Relaxed crystal structures

Ba3MgTa2O9 (P-3m1), relaxed in PBE:
{"group": "P-3m1", "cell": {"a": 5.823, "c": 7.156}, "sites": [["Ba", "1a", 0, 0, 0], ["Ba", "2d", "1/3", "2/3", 0.3357], ["Mg", "1b", 0, 0, 0.5], ["Ta", "2d", "1/3", "2/3", 0.823], ["O", "3e", 0.5, 0, 0], ["O", "6i", 0.172, 0.828, 0.6754]]}

CaMgSc4O8 (F-43m), relaxed in PBE:
{"group": "F-43m", "cell": {"a": 8.971}, "sites": [["Mg", "4a", 0, 0, 0], ["Ca", "4c", 0.25, 0.25, 0.25], ["Sc", "16e", 0.6245, 0.6245, 0.6245], ["O", "16e", 0.8661, 0.8661, 0.8661], ["O", "16e", 0.3914, 0.3914, 0.3914]]}

MgSc3B2O4 (R3m), relaxed in PBE:
{"group": "R3m", "cell": {"a": 3.297, "c": 37.754}, "sites": [["B", "3a", "1/3", "2/3", 0], ["B", "3a", "2/3", "1/3", -0.0001], ["Sc", "3a", 0, 0, 0.0485], ["Sc", "3a", 0, 0, 0.9521], ["O", "3a", "2/3", "1/3", 0.0757], ["Mg", "3a", "2/3", "1/3", 0.129], ["O", "3a", "1/3", "2/3", 0.1443], ["O", "3a", "2/3", "1/3", 0.1996], ["Sc", "3a", "1/3", "2/3", 0.2013], ["O", "3a", "1/3", "2/3", 0.2576]]}

YbMgSc4O8 (F-43m), relaxed in PBE:
{"group": "F-43m", "cell": {"a": 8.975}, "sites": [["Mg", "4a", 0, 0, 0], ["Yb", "4c", 0.25, 0.25, 0.25], ["Sc", "16e", 0.625, 0.625, 0.625], ["O", "16e", 0.866, 0.866, 0.866], ["O", "16e", 0.3907, 0.3907, 0.3907]]}
